Relaxed crystal structures

MoFeP (Pnma), no spin, relaxed in r2SCAN:
{"group": "Pnma", "cell": {"a": 5.875, "b": 3.638, "c": 6.677}, "sites": [["Mo", "4c", 0.0267, 0.25, 0.6732], ["Fe", "4c", 0.1393, 0.25, 0.0627], ["P", "4c", 0.7705, 0.25, 0.1195]]}

CrFeP (Pnma), no spin, relaxed in r2SCAN:
{"group": "Pnma", "cell": {"a": 5.633, "b": 3.538, "c": 6.455}, "sites": [["Cr", "4c", 0.0253, 0.25, 0.6733], ["Fe", "4c", 0.1418, 0.25, 0.0623], ["P", "4c", 0.76, 0.25, 0.1201]]}

PON (I212121), no spin, relaxed in r2SCAN:
{"group": "I2_12_12_1", "cell": {"a": 4.773, "b": 4.446, "c": 7.024}, "sites": [["P", "4c", 0, 0.25, 0.1109], ["O", "4a", 0.8747, 0, 0.25], ["N", "4b", 0.25, 0.1055, 0]]}

PON (Pmn21), relaxed in r2SCAN:
{"group": "Pmn2_1", "cell": {"a": 2.496, "b": 5.104, "c": 4.511}, "sites": [["P", "2a", 0, 0.3336, 0], ["N", "2a", 0, 0.5634, 0.2732], ["O", "2a", 0, 0.8568, 0.6254]]}

PON (Cmmm), no spin, relaxed in r2SCAN:
{"group": "Cmmm", "cell": {"a": 5.758, "b": 6.522, "c": 2.564}, "sites": [["P", "2a", 0, 0, 0], ["P", "2c", 0.5, 0, 0.5], ["N", "4g", 0.3078, 0, 0], ["O", "4j", 0, 0.1723, 0.5]]}

CoPdP (P-62m), relaxed in PBE:
{"group": "P-62m", "cell": {"a": 5.961, "c": 3.612}, "sites": [["Pd", "3f", 0.3991, 0, 0], ["Co", "3g", 0.7403, 0, 0.5], ["P", "1a", 0, 0, 0], ["P", "2d", "1/3", "2/3", 0.5]]}

CoPdP (P4/nmm), relaxed in PBE:
{"group": "P4/nmm", "origin": 2, "cell": {"a": 3.609, "c": 5.842}, "sites": [["Co", "2a", 0.75, 0.25, 0], ["Pd", "2c", 0.25, 0.25, 0.6205], ["P", "2c", 0.25, 0.25, 0.221]]}

MoBeP (Pnma), relaxed in r2SCAN:
{"group": "Pnma", "cell": {"a": 6.121, "b": 3.285, "c": 7.051}, "sites": [["Mo", "4c", 0.0774, 0.25, 0.6934], ["Be", "4c", 0.1237, 0.25, 0.0721], ["P", "4c", 0.7375, 0.25, 0.1161]]}
